Computed properties of ScCuOS (Pmm2)

ScCuOS was modelled from ScCuOTe (Pmm2; itself a randomly generated crystal) by replacing Te by S.

GPAW relaxed the cell in PBE, with GPAW's PBE PAW data sets, plane waves to 800 eV, Gaussian smearing of 0.02 eV. That geometry also served for the hybrid PBE0 (VASP). A copy was also relaxed with the machine-learned potential MACE-MPA-0 and r2SCAN (VASP).

Computing times, on virtual CPUs of a shared server
Method | k-points | One run
PBE (GPAW) | 7×7×6 | 66 s on 2 CPUs
r2SCAN (VASP) | 7×7×6 | not given
PBE0 (VASP) | 4×4×3 | not given
MACE-MPA-0 | n/a | under 1 s on 1 CPU
One run is the wall time to compute the 4-atom cell from scratch, at fixed geometry with those k-points, plus any analysis of its bands, orbitals and charges, which differs between methods.

The PBE0 k-mesh misses a band edge, which was reached by a step of 0.17 eV along the PBE bands. The formation energy's elemental references include the S8 molecule.

The crystal is orthorhombic (Pmm2). Its primitive cell in POSCAR format:
ScCuOS
1.0
3.7424 0 0
0 -4.0658 0
0 0 -3.9467
O Sc Cu S
1 1 1 1
Direct
0.5 0 0.664
0.5 0.5 0.6684
0 0 0.413
0 0.5 0.1472

Sc has 2 O at 2.03 and 4 S at 2.66 to 2.78 Å; Cu has 2 O at 2.12 and 2 S at 2.29 Å.

At 0 K, PBE finds no imaginary vibration at the zone centre.

Property | Method and value
Band gap (eV) | PBE gives 0.21, PBE0 gives 1.95, r2SCAN gives 0.31
Formation energy (eV/atom) | PBE gives −1.664, MACE-MPA-0 gives −1.729
Volume per atom (Å³) | PBE gives 15.01, MACE-MPA-0 gives 14.74, r2SCAN gives 14.79
Bulk modulus (GPa) | MACE-MPA-0 gives 93
Shear modulus (GPa) | MACE-MPA-0 gives 46
Debye temperature from elasticity (K) | MACE-MPA-0 gives 440
Highest TO phonon at Γ (cm⁻¹) | PBE gives 440, MACE-MPA-0 gives 412, r2SCAN gives 465